Relaxed structures from a DFT study of interstitial C in Si3N4 (P63/m)

They can include metastable forms and reference structures, such as a clean host or a free molecule. Learned potentials proposed many of the starting structures, and made any amorphous part.

A periodic cell (CN96Si72, charge -2), relaxed in DD-r2SCAN (24.8% exact exchange):
169
Lattice="0 -13.1054 0 11.3496 -6.5527 0 -3.7832 6.5527 11.5686" pbc="T T T"
N 8.576 -15.328 0.698
Si 5.38 -14.617 0.729
Si 9.938 -14.272 0.715
N 5.201 -12.899 0.732
N 1.373 -11.145 0.722
N 8.944 -11.13 0.713
Si -0.209 -10.444 0.719
Si 7.372 -10.448 0.733
N -0.008 -8.736 0.709
N 4.796 -8.719 0.724
N 7.564 -8.735 0.728
Si 1.573 -8.054 0.721
Si 9.145 -8.062 0.725
Si 6.19 -7.704 0.728
N 8.948 -6.35 0.707
N 1.414 -6.337 0.666
N 5.15 -4.594 0.717
Si 3.58 -3.883 0.713
N 3.792 -2.177 0.716
N 1.014 -2.149 0.73
Si 2.415 -1.145 0.725
N 10.34 -17.538 2.148
N 9.808 -13.34 2.102
Si 1.359 -5.355 2.096
N 7.554 -4.38 2.149
N -0.013 -4.329 2.106
Si 7.803 -15.776 2.184
N 6.212 -15.069 2.17
N 2.404 -13.307 2.167
Si 5.177 -11.954 2.18
Si 2.207 -11.593 2.169
Si 9.776 -11.63 2.175
N 3.795 -10.927 2.173
N 6.572 -10.942 2.18
Si 3.99 -9.218 2.168
N 2.418 -8.529 2.156
N 9.982 -8.474 2.17
N 6.152 -6.763 2.172
Si 8.925 -5.409 2.156
Si 5.977 -5.044 2.17
N 2.783 -4.375 2.154
Si 0.199 -2.64 2.18
N 8.624 -15.335 3.606
Si 5.385 -14.621 3.62
N 5.197 -12.903 3.619
N 1.367 -11.164 3.611
N 8.99 -11.108 3.604
Si -0.23 -10.466 3.602
Si 7.413 -10.463 3.626
N -0.022 -8.797 3.596
N 4.785 -8.717 3.617
N 7.566 -8.739 3.616
Si 1.551 -8.12 3.611
Si 9.142 -8.052 3.617
Si 6.188 -7.713 3.618
C 1.203 -6.326 3.59
N 8.936 -6.342 3.603
N 5.142 -4.599 3.614
Si 3.562 -3.893 3.627
N 3.794 -2.18 3.616
N 1.011 -2.123 3.619
Si 2.424 -1.14 3.62
Si 10.027 -14.14 3.712
N -0.176 -6.332 4.143
Si -1.41 -5.198 4.964
Si 5.183 -11.951 5.061
Si 2.201 -11.583 5.061
N 3.794 -10.925 5.059
N 6.578 -10.946 5.06
Si 3.976 -9.214 5.063
N 2.393 -8.544 5.074
N 6.152 -6.767 5.062
Si 1.319 -5.354 5.102
Si 8.923 -5.409 5.056
Si 5.976 -5.047 5.063
N 2.783 -4.366 5.082
N 7.55 -4.383 5.055
Si 7.803 -2.666 5.052
Si 0.209 -2.575 5.094
N 6.212 -1.965 5.067
N -1.362 -1.878 5.059
N 2.406 -0.193 5.068
N -1.013 2.127 5.057
N 9.29 -13.387 5.208
N 0.034 -4.222 5.211
N 5.197 -12.898 6.507
N 1.359 -11.125 6.505
N 9.013 -11.093 6.488
Si 7.432 -10.477 6.493
Si -0.233 -10.411 6.491
N -0.06 -8.691 6.488
N 4.783 -8.716 6.503
N 7.564 -8.747 6.504
Si 9.141 -8.067 6.507
Si 1.539 -8.037 6.499
Si -1.53 -7.71 6.528
Si 6.19 -7.721 6.501
N 8.941 -6.35 6.507
N 5.15 -4.599 6.515
Si 3.579 -3.879 6.513
N 3.8 -2.169 6.525
N 1.018 -2.08 6.54
Si 5.389 -1.509 6.51
Si 2.435 -1.123 6.523
N 8.576 -15.446 6.568
N 1.431 -6.324 6.552
Si 5.171 -11.945 7.944
N 3.787 -10.914 7.943
N 6.576 -10.949 7.941
Si 3.973 -9.205 7.942
N 2.388 -8.52 7.947
N 6.142 -6.781 7.947
Si -1.58 -5.026 7.927
Si -2.412 1.141 7.943
Si 2.199 1.53 7.949
N -1.015 2.16 7.947
N -1.45 -6.757 7.977
Si 1.387 -5.389 7.977
Si 5.963 -5.069 7.96
N 0.016 -4.36 8.008
N 2.774 -4.359 7.969
N 7.541 -4.417 7.996
Si 0.214 -2.653 7.956
Si 7.754 -2.721 7.988
N -1.365 -1.951 7.953
N 6.199 -1.969 7.967
N 2.409 -0.181 7.97
Si 7.368 -10.451 9.389
N -0.009 -8.73 9.396
N 4.783 -8.727 9.389
N 7.563 -8.74 9.393
Si 1.576 -8.06 9.398
Si -1.392 -7.701 9.403
Si 6.182 -7.716 9.393
N 1.417 -6.344 9.419
N -2.402 -4.58 9.401
N 5.141 -4.601 9.403
Si 3.576 -3.881 9.412
N 1.013 -2.15 9.408
N 3.786 -2.173 9.415
Si -2.2 -1.518 9.396
Si 5.37 -1.506 9.403
Si 2.411 -1.14 9.405
N -2.372 0.198 9.383
N 5.191 0.209 9.39
N 1.364 1.966 9.397
Si -0.214 2.669 9.387
N -2.775 4.366 9.418
Si 5.158 -11.956 10.836
N 3.776 -10.936 10.821
N 6.558 -10.948 10.836
Si 3.982 -9.232 10.835
N 2.409 -8.521 10.842
N -1.401 -6.755 10.849
N 6.147 -6.77 10.827
Si 5.979 -5.052 10.849
Si -1.58 -5.036 10.841
N 7.564 -4.373 10.834
Si 0.207 -2.659 10.848
N -1.371 -1.965 10.843
Si -2.406 1.153 10.812
Si 2.195 1.508 10.841
N -1.013 2.178 10.834
Si 1.381 -5.398 10.859
N 0.005 -4.367 10.863
N 2.769 -4.375 10.856
Si 7.773 -2.667 10.863
N 6.199 -1.955 10.851
N 2.374 -0.205 10.853

A periodic cell (CN96Si72, net moment 2 μB), relaxed in r2SCAN:
169
Lattice="0 -13.173 0 11.4081 -6.5865 0 -3.8027 6.5865 11.6245" pbc="T T T"
N 8.624 -15.346 0.73
Si 5.401 -14.686 0.724
Si 10.03 -14.331 0.726
N 5.225 -12.965 0.73
N 1.369 -11.214 0.723
N 8.978 -11.208 0.728
Si -0.212 -10.505 0.724
Si 7.394 -10.497 0.732
N -0.002 -8.786 0.726
N 4.817 -8.764 0.729
N 7.6 -8.781 0.732
Si 1.593 -8.118 0.724
Si 9.192 -8.107 0.725
Si 6.217 -7.739 0.733
N 1.431 -6.383 0.696
N 9.005 -6.384 0.721
N 5.172 -4.609 0.725
Si 3.598 -3.883 0.709
N 1.013 -2.167 0.724
N 3.809 -2.174 0.707
Si 2.419 -1.149 0.723
Si 1.39 -5.383 2.109
N 10.383 -17.603 2.171
Si 7.808 -15.85 2.177
N 6.229 -15.143 2.178
N 2.387 -13.381 2.179
N 10.023 -13.381 2.186
Si 5.195 -12.029 2.186
Si 2.211 -11.658 2.176
Si 9.81 -11.656 2.181
N 3.809 -11.003 2.18
N 6.59 -11 2.183
Si 4.019 -9.291 2.177
N 2.401 -8.667 2.158
N 10.026 -8.555 2.179
N 6.181 -6.788 2.185
Si 8.973 -5.439 2.174
Si 6.002 -5.059 2.184
N -0.011 -4.386 2.173
N 7.6 -4.393 2.175
N 2.763 -4.324 2.15
Si 0.206 -2.663 2.179
N 8.608 -15.347 3.633
Si 5.394 -14.699 3.635
Si 10.012 -14.341 3.632
N 5.228 -12.975 3.636
N 1.371 -11.209 3.632
N 8.977 -11.205 3.634
Si -0.23 -10.54 3.63
Si 7.39 -10.494 3.636
N -0.039 -8.822 3.631
N 4.835 -8.814 3.634
N 7.597 -8.778 3.634
Si 1.573 -8.26 3.633
Si 9.187 -8.105 3.632
Si 6.203 -7.744 3.634
N 3.111 -6.485 3.633
C 1.71 -6.403 3.633
N 9.004 -6.382 3.63
N 5.193 -4.558 3.634
Si 3.585 -3.899 3.633
N 1.009 -2.168 3.633
N 3.8 -2.183 3.633
Si 2.418 -1.153 3.633
Si 5.195 -12.029 5.087
Si 2.211 -11.658 5.089
N 3.809 -11.003 5.088
N 6.59 -11.001 5.089
Si 4.019 -9.292 5.09
N 2.402 -8.667 5.108
N -1.385 -6.794 5.078
N 6.181 -6.788 5.083
Si 8.973 -5.439 5.085
Si -1.598 -5.069 5.086
Si 6.002 -5.059 5.083
N -0.011 -4.386 5.094
N 7.6 -4.392 5.089
N 2.763 -4.324 5.116
Si 0.206 -2.663 5.087
Si 7.808 -2.677 5.089
N -1.382 -1.969 5.084
N 6.228 -1.969 5.092
N 2.387 -0.208 5.087
N -1.025 2.156 5.089
Si 1.39 -5.383 5.157
N 8.624 -15.345 6.536
N 5.224 -12.965 6.544
N 1.37 -11.214 6.541
N 8.977 -11.208 6.54
Si -0.211 -10.504 6.535
Si 7.393 -10.498 6.541
N -0.001 -8.785 6.536
N 4.817 -8.765 6.538
N 7.599 -8.781 6.538
Si 1.594 -8.118 6.542
Si 9.191 -8.108 6.538
Si -1.378 -7.744 6.538
Si 6.217 -7.739 6.535
N 9.005 -6.385 6.536
N 5.173 -4.61 6.542
N 1.013 -2.167 6.541
Si 5.401 -1.512 6.546
Si 2.419 -1.149 6.543
N 1.432 -6.382 6.571
Si 3.598 -3.883 6.558
N 3.809 -2.174 6.56
Si 5.185 -12.015 7.993
N 3.802 -10.977 7.992
N 6.586 -10.994 7.994
Si 4.012 -9.262 7.994
N 2.428 -8.559 7.998
N -1.406 -6.792 7.989
N 6.191 -6.791 7.991
Si 1.392 -5.429 8.017
Si -1.589 -5.067 7.992
Si 6.011 -5.065 7.992
N 0.005 -4.392 7.995
N 2.786 -4.398 8.005
N 7.605 -4.389 7.99
Si 0.21 -2.673 7.993
Si 7.818 -2.673 7.992
N -1.378 -1.976 7.988
N 6.234 -1.969 7.997
N 2.392 -0.203 7.998
Si -2.423 1.156 7.982
Si 2.21 1.519 7.994
N -1.021 2.177 7.986
Si 7.395 -10.497 9.445
N 0.003 -8.778 9.437
N 4.823 -8.762 9.446
N 7.605 -8.781 9.444
Si 1.595 -8.105 9.449
Si -1.379 -7.74 9.443
Si 6.224 -7.741 9.444
N -2.428 -4.615 9.443
N 5.179 -4.614 9.449
N 1.017 -2.173 9.446
Si -2.211 -1.521 9.44
Si 5.395 -1.517 9.447
Si 2.42 -1.153 9.45
N -2.39 0.204 9.43
N 5.212 0.207 9.444
N 1.375 1.973 9.444
Si -0.208 2.679 9.435
N -2.782 4.413 9.444
N 1.415 -6.38 9.462
Si 3.596 -3.906 9.456
N 3.804 -2.191 9.455
Si 5.181 -12.018 10.896
N 3.801 -10.977 10.898
N 6.584 -10.998 10.896
Si 4.015 -9.261 10.898
N 2.432 -8.557 10.899
N -1.41 -6.79 10.893
N 6.199 -6.792 10.899
Si 1.384 -5.427 10.909
Si -1.593 -5.067 10.896
Si 6.017 -5.067 10.899
N -0.001 -4.391 10.901
N 2.784 -4.405 10.904
N 7.611 -4.392 10.896
Si 0.208 -2.674 10.898
Si 7.816 -2.673 10.896
N -1.377 -1.974 10.891
N 6.229 -1.973 10.899
N 2.388 -0.204 10.903
Si -2.411 1.156 10.874
Si 2.208 1.522 10.9
N -1.018 2.188 10.886

A periodic cell (CN96Si72, charge -1, net moment 1 μB), relaxed in r2SCAN:
169
Lattice="0 -13.173 0 11.4081 -6.5865 0 -3.8027 6.5865 11.6245" pbc="T T T"
N 8.626 -15.338 0.727
Si 5.404 -14.688 0.724
Si 10.036 -14.327 0.726
N 5.228 -12.967 0.731
N 1.373 -11.224 0.729
N 8.962 -11.213 0.725
Si -0.203 -10.503 0.728
Si 7.382 -10.498 0.739
N 0.002 -8.786 0.723
N 4.821 -8.768 0.728
N 7.596 -8.781 0.733
Si 1.596 -8.107 0.727
Si 9.187 -8.105 0.727
Si 6.215 -7.737 0.733
N 1.395 -6.383 0.679
N 9.014 -6.38 0.721
N 5.171 -4.604 0.725
Si 3.588 -3.871 0.694
N 3.814 -2.165 0.674
N 0.999 -2.146 0.72
Si 2.421 -1.151 0.725
Si 1.358 -5.369 2.095
N 2.687 -4.275 2.064
N 10.396 -17.588 2.177
Si 7.811 -15.842 2.178
N 6.227 -15.152 2.174
N 2.406 -13.404 2.189
N 10.021 -13.376 2.185
Si 5.186 -12.05 2.199
Si 2.216 -11.682 2.183
Si 9.793 -11.651 2.182
N 3.808 -11.007 2.181
N 6.579 -11.007 2.189
Si 4.017 -9.289 2.18
N 2.419 -8.632 2.158
N 10.014 -8.549 2.179
N 6.193 -6.784 2.179
Si 8.991 -5.43 2.174
Si 6.022 -5.05 2.183
N -0.047 -4.37 2.153
N 7.621 -4.387 2.163
Si 0.198 -2.658 2.178
N 8.621 -15.344 3.633
Si 5.332 -14.785 3.635
Si 10.03 -14.337 3.632
N 5.204 -13.02 3.638
N 1.376 -11.222 3.631
N 8.956 -11.208 3.635
Si -0.201 -10.506 3.628
Si 7.375 -10.488 3.638
N 0.002 -8.787 3.63
N 4.841 -8.821 3.633
N 7.588 -8.773 3.636
Si 1.619 -8.151 3.632
Si 9.18 -8.101 3.631
Si 6.192 -7.733 3.634
N 9.013 -6.375 3.628
C 1.743 -6.316 3.632
N 3.21 -6.127 3.631
N 5.265 -4.533 3.633
Si 3.527 -4.25 3.632
N 3.776 -2.319 3.633
N 0.982 -2.159 3.633
Si 2.456 -1.233 3.633
Si 5.186 -12.05 5.078
Si 2.217 -11.682 5.079
N 3.809 -11.008 5.086
N 6.579 -11.007 5.089
Si 4.018 -9.29 5.086
N 2.42 -8.632 5.105
N -1.387 -6.789 5.079
N 6.193 -6.784 5.088
Si 8.991 -5.429 5.08
Si -1.616 -5.065 5.088
Si 6.022 -5.05 5.082
N -0.047 -4.37 5.115
N 7.622 -4.386 5.099
Si 0.197 -2.658 5.088
Si 7.811 -2.669 5.088
N -1.395 -1.964 5.084
N 6.227 -1.979 5.096
N 2.406 -0.231 5.076
N -1.011 2.171 5.078
Si 1.357 -5.369 5.17
N 2.687 -4.275 5.2
N 8.626 -15.336 6.538
N 5.23 -12.966 6.547
N 1.376 -11.223 6.532
N 8.96 -11.213 6.545
Si -0.201 -10.502 6.525
Si 7.381 -10.499 6.541
N 0.004 -8.785 6.533
N 4.823 -8.77 6.538
N 7.595 -8.782 6.542
Si 1.598 -8.106 6.536
Si 9.186 -8.106 6.536
Si -1.371 -7.74 6.538
Si 6.215 -7.737 6.534
N 9.013 -6.381 6.531
N 5.171 -4.605 6.54
N 0.998 -2.145 6.546
Si 5.403 -1.515 6.546
Si 2.42 -1.151 6.541
N 1.395 -6.382 6.586
Si 3.588 -3.871 6.57
N 3.814 -2.166 6.59
Si 5.183 -12.015 7.992
N 3.803 -10.976 7.991
N 6.58 -10.99 7.999
Si 4.013 -9.26 7.991
N 2.432 -8.553 7.996
N -1.408 -6.787 7.99
N 6.19 -6.787 7.991
Si 1.388 -5.424 8.022
Si -1.593 -5.063 7.993
Si 6.007 -5.059 7.989
N 0 -4.385 8.003
N 2.785 -4.397 8.026
N 7.605 -4.386 7.99
Si 0.205 -2.666 7.993
Si 7.819 -2.669 7.992
N -1.387 -1.975 7.989
N 6.237 -1.966 8.001
N 2.393 -0.201 7.998
Si -2.422 1.161 7.976
Si 2.212 1.519 7.989
N -1.018 2.179 7.973
Si 7.393 -10.493 9.447
N 0.004 -8.776 9.424
N 4.825 -8.761 9.444
N 7.603 -8.777 9.446
Si 1.596 -8.101 9.446
Si -1.377 -7.737 9.443
Si 6.222 -7.736 9.443
N -2.431 -4.613 9.446
N 1.013 -2.167 9.447
Si -2.214 -1.516 9.441
Si 5.392 -1.516 9.448
Si 2.419 -1.15 9.449
N -2.393 0.208 9.422
N 5.212 0.209 9.446
N 1.378 1.977 9.439
Si -0.207 2.681 9.422
N -2.782 4.417 9.444
N 1.411 -6.377 9.467
N 5.179 -4.611 9.451
Si 3.593 -3.905 9.466
N 3.801 -2.189 9.464
Si 5.182 -12.014 10.897
N 3.802 -10.974 10.895
N 6.586 -10.995 10.9
Si 4.017 -9.257 10.898
N 2.437 -8.553 10.894
N -1.409 -6.787 10.892
N 6.197 -6.788 10.898
Si 1.381 -5.427 10.915
Si -1.593 -5.067 10.898
Si 6.015 -5.063 10.901
N -0.002 -4.388 10.902
N 2.777 -4.402 10.91
N 7.608 -4.384 10.891
Si 0.207 -2.672 10.9
Si 7.813 -2.665 10.897
N -1.377 -1.969 10.891
N 6.223 -1.972 10.899
N 2.387 -0.2 10.902
Si -2.413 1.162 10.868
Si 2.204 1.527 10.901
N -1.016 2.189 10.862

A periodic cell (CN96Si72, charge -2), relaxed in r2SCAN:
169
Lattice="0 -13.173 0 11.4081 -6.5865 0 -3.8027 6.5865 11.6245" pbc="T T T"
N 8.621 -15.407 0.702
Si 5.408 -14.693 0.732
Si 9.989 -14.345 0.717
N 5.228 -12.966 0.735
N 1.38 -11.203 0.726
N 8.989 -11.187 0.715
Si -0.21 -10.498 0.723
Si 7.41 -10.502 0.736
N -0.008 -8.781 0.712
N 4.821 -8.763 0.727
N 7.603 -8.78 0.732
Si 1.582 -8.095 0.724
Si 9.192 -8.104 0.728
Si 6.222 -7.744 0.732
N 1.421 -6.371 0.67
N 8.994 -6.384 0.71
N 5.176 -4.618 0.72
Si 3.598 -3.903 0.717
N 1.02 -2.16 0.734
N 3.811 -2.188 0.719
Si 2.427 -1.151 0.728
N 9.859 -13.409 2.112
Si 1.365 -5.384 2.108
N -0.013 -4.352 2.117
N 10.393 -17.63 2.158
Si 7.843 -15.857 2.195
N 6.244 -15.147 2.18
N 2.416 -13.375 2.178
Si 5.204 -12.016 2.19
Si 2.218 -11.653 2.179
Si 9.826 -11.69 2.185
N 3.815 -10.983 2.183
N 6.606 -10.999 2.19
Si 4.011 -9.265 2.178
N 2.431 -8.572 2.166
N 10.034 -8.518 2.181
N 6.183 -6.797 2.182
Si 8.971 -5.437 2.167
Si 6.007 -5.07 2.18
N 2.797 -4.398 2.165
N 7.593 -4.403 2.159
Si 0.2 -2.654 2.19
N 8.668 -15.414 3.623
Si 5.413 -14.696 3.638
N 5.225 -12.969 3.637
N 1.374 -11.223 3.628
N 9.035 -11.165 3.621
Si -0.23 -10.522 3.62
Si 7.451 -10.517 3.643
N -0.022 -8.844 3.611
N 4.809 -8.761 3.635
N 7.604 -8.784 3.634
Si 1.559 -8.161 3.628
Si 9.189 -8.094 3.634
Si 6.22 -7.752 3.635
C 1.211 -6.359 3.608
N 8.983 -6.375 3.621
N 5.169 -4.623 3.632
Si 3.581 -3.913 3.644
N 3.814 -2.191 3.633
N 1.016 -2.132 3.637
Si 2.437 -1.145 3.637
Si 10.078 -14.216 3.73
N -0.18 -6.369 4.169
Si -1.419 -5.223 4.988
Si 5.21 -12.012 5.086
Si 2.213 -11.643 5.086
N 3.813 -10.981 5.084
N 6.612 -11.002 5.085
Si 3.997 -9.262 5.088
N 2.406 -8.588 5.099
N 6.183 -6.801 5.086
Si 1.327 -5.382 5.127
Si 8.97 -5.437 5.081
Si 6.007 -5.074 5.087
N 2.798 -4.389 5.107
N 7.589 -4.406 5.079
Si 7.842 -2.681 5.076
Si 0.211 -2.588 5.118
N 6.244 -1.975 5.092
N -1.368 -1.889 5.084
N 2.418 -0.194 5.093
N -1.017 2.137 5.082
N 9.329 -13.454 5.233
N 0.035 -4.244 5.234
N 5.225 -12.965 6.539
N 1.365 -11.182 6.537
N 9.059 -11.148 6.52
Si -0.234 -10.465 6.522
Si 7.47 -10.53 6.525
N 4.808 -8.76 6.534
N 7.603 -8.791 6.535
N -0.06 -8.736 6.52
Si 1.547 -8.079 6.531
Si 9.188 -8.108 6.538
Si 6.221 -7.761 6.532
N 8.988 -6.383 6.538
N 5.176 -4.622 6.547
Si 3.598 -3.899 6.545
Si 5.416 -1.517 6.542
N 8.621 -15.525 6.599
Si -1.539 -7.748 6.559
N 1.441 -6.356 6.585
N 3.82 -2.18 6.556
N 1.024 -2.089 6.572
Si 2.448 -1.129 6.555
Si 5.198 -12.007 7.983
N 3.806 -10.971 7.981
N 6.609 -11.005 7.98
Si 3.994 -9.252 7.98
N 2.401 -8.564 7.986
N -1.458 -6.791 8.016
N 6.173 -6.815 7.985
Si 1.394 -5.417 8.016
Si -1.588 -5.052 7.966
Si 5.994 -5.095 7.999
N 0.016 -4.382 8.046
N 2.788 -4.381 8.007
N 7.58 -4.439 8.034
Si 0.215 -2.666 7.995
Si 7.795 -2.735 8.026
N -1.371 -1.96 7.992
N 6.232 -1.978 8.005
N 2.421 -0.182 8.009
Si -2.424 1.147 7.981
Si 2.21 1.538 7.987
N -1.02 2.17 7.985
Si 7.406 -10.505 9.435
N -0.009 -8.775 9.442
N 4.808 -8.772 9.435
N 7.602 -8.785 9.439
Si 1.584 -8.102 9.443
Si 6.213 -7.755 9.438
Si -1.399 -7.74 9.448
N -2.415 -4.603 9.447
N 5.167 -4.624 9.448
Si -2.211 -1.525 9.441
Si 5.398 -1.513 9.449
N -2.384 0.199 9.428
N 5.219 0.21 9.435
N 1.371 1.976 9.443
Si -0.215 2.682 9.433
N 1.424 -6.377 9.465
Si 3.594 -3.901 9.457
N 1.019 -2.16 9.453
N 3.806 -2.184 9.461
Si 2.423 -1.146 9.451
N -2.789 4.389 9.463
Si 5.185 -12.018 10.888
N 3.795 -10.992 10.873
N 6.592 -11.005 10.889
Si 4.003 -9.279 10.888
N 2.422 -8.564 10.894
N -1.409 -6.789 10.902
N 6.178 -6.804 10.879
Si 1.388 -5.426 10.912
Si -1.589 -5.062 10.894
Si 6.009 -5.078 10.901
N 0.005 -4.39 10.916
N 2.783 -4.398 10.908
N 7.603 -4.395 10.887
Si 0.208 -2.672 10.9
Si 7.814 -2.68 10.915
N -1.378 -1.974 10.896
N 6.232 -1.965 10.903
N 2.386 -0.206 10.905
Si -2.419 1.158 10.864
Si 2.206 1.516 10.894
N -1.019 2.188 10.886
